Relaxed crystal structures

Sc3AsS3 (I4132), relaxed in r2SCAN+rVV10:
{"group": "I4_132", "cell": {"a": 10.571}, "sites": [["Sc", "24g", 0.125, 0.1316, 0.3816], ["As", "8a", 0.125, 0.125, 0.125], ["S", "24h", 0.125, 0.369, 0.881]]}

La3Sc2AsS6 (Cmc21), relaxed in r2SCAN+rVV10:
{"group": "Cmc2_1", "cell": {"a": 24.633, "b": 6.666, "c": 7.219}, "sites": [["La", "4a", 0, 0.7019, 0.06], ["La", "8b", 0.1857, 0.7513, 0.8873], ["Sc", "8b", 0.0999, 0.7561, 0.4699], ["As", "4a", 0, 0.8596, 0.4492], ["S", "8b", 0.0816, 0.4378, 0.2813], ["S", "8b", 0.1265, 0.0584, 0.6717], ["S", "8b", 0.2064, 0.651, 0.5033]]}

Ac3Sc2AsS6 (Cmc21), relaxed in r2SCAN+rVV10:
{"group": "Cmc2_1", "cell": {"a": 25.595, "b": 6.845, "c": 7.093}, "sites": [["Ac", "4a", 0, 0.7145, 0.045], ["Ac", "8b", 0.1843, 0.7433, 0.9171], ["Sc", "8b", 0.098, 0.7576, 0.4805], ["As", "4a", 0, 0.8345, 0.4737], ["S", "8b", 0.0852, 0.4518, 0.2813], ["S", "8b", 0.1208, 0.0461, 0.6891], ["S", "8b", 0.2047, 0.6759, 0.5014]]}

Ac3BiSc2S6 (Cmc21), relaxed in r2SCAN+rVV10:
{"group": "Cmc2_1", "cell": {"a": 25.788, "b": 7.226, "c": 6.862}, "sites": [["Ac", "4a", 0, 0.667, 0.025], ["Ac", "8b", 0.1825, 0.7195, 1.0017], ["Sc", "8b", 0.1088, 0.763, 0.5174], ["Bi", "4a", 0, 0.8441, 0.5231], ["S", "8b", 0.0938, 0.4972, 0.2722], ["S", "8b", 0.1303, 0.0103, 0.7593], ["S", "8b", 0.2092, 0.6728, 0.5494]]}

PbAc2Sc2S7 (Cmc21), relaxed in r2SCAN+rVV10:
{"group": "Cmc2_1", "cell": {"a": 24.314, "b": 7.175, "c": 6.987}, "sites": [["Pb", "4a", 0, 0.7569, 0.045], ["Ac", "8b", 0.1775, 0.7188, 0.9158], ["Sc", "8b", 0.1013, 0.7565, 0.4356], ["S", "4a", 0, 0.8396, 0.4248], ["S", "8b", 0.0903, 0.5096, 0.176], ["S", "8b", 0.1204, 0.0106, 0.6745], ["S", "8b", 0.2072, 0.679, 0.4706]]}

YSc3Pt4Sb4 (P-43m), relaxed in r2SCAN+rVV10:
{"group": "P-43m", "cell": {"a": 6.391}, "sites": [["Y", "1a", 0, 0, 0], ["Sc", "3c", 0, 0.5, 0.5], ["Sb", "1b", 0.5, 0.5, 0.5], ["Sb", "3d", 0.5, 0, 0], ["Pt", "4e", 0.2558, 0.2558, 0.2558]]}

ScMoB4 (Pbam), relaxed in r2SCAN:
{"group": "Pbam", "cell": {"a": 5.912, "b": 11.374, "c": 3.518}, "sites": [["Sc", "4g", 0.1297, 0.1478, 0], ["Mo", "4g", 0.1325, 0.4156, 0], ["B", "4h", 0.2939, 0.3128, 0.5], ["B", "4h", 0.3699, 0.4688, 0.5], ["B", "4h", 0.3837, 0.0498, 0.5], ["B", "4h", 0.4815, 0.1968, 0.5]]}

YSc3Rh4Te4 (P-43m), relaxed in r2SCAN+rVV10:
{"group": "P-43m", "cell": {"a": 6.314}, "sites": [["Y", "1a", 0, 0, 0], ["Sc", "3c", 0, 0.5, 0.5], ["Te", "1b", 0.5, 0.5, 0.5], ["Te", "3d", 0.5, 0, 0], ["Rh", "4e", 0.2553, 0.2553, 0.2553]]}

YScRh2Te2 (I-42d), relaxed in r2SCAN+rVV10:
{"group": "I-42d", "cell": {"a": 6.372, "c": 12.732}, "sites": [["Y", "4a", 0, 0, 0], ["Sc", "4b", 0, 0, 0.5], ["Rh", "8d", 0.2633, 0.25, 0.125], ["Te", "8c", 0, 0, 0.2507]]}

YScRh2Te2 (Pmn21), relaxed in r2SCAN+rVV10:
{"group": "Pmn2_1", "cell": {"a": 4.343, "b": 7.005, "c": 7.973}, "sites": [["Y", "2a", 0, 0.7497, 0.69], ["Sc", "2a", 0, 0.2428, 0.8289], ["Rh", "2a", 0, 0.0346, 0.4219], ["Rh", "2a", 0, 0.5441, 0.0807], ["Te", "2a", 0, 0.935, 0.108], ["Te", "2a", 0, 0.4555, 0.3971]]}

YScRh2Te2 (P-4m2), relaxed in r2SCAN+rVV10:
{"group": "P-4m2", "cell": {"a": 4.503, "c": 6.372}, "sites": [["Y", "1a", 0, 0, 0], ["Sc", "1c", 0.5, 0.5, 0.5], ["Te", "1b", 0.5, 0.5, 0], ["Te", "1d", 0, 0, 0.5], ["Rh", "2g", 0, 0.5, 0.2623]]}
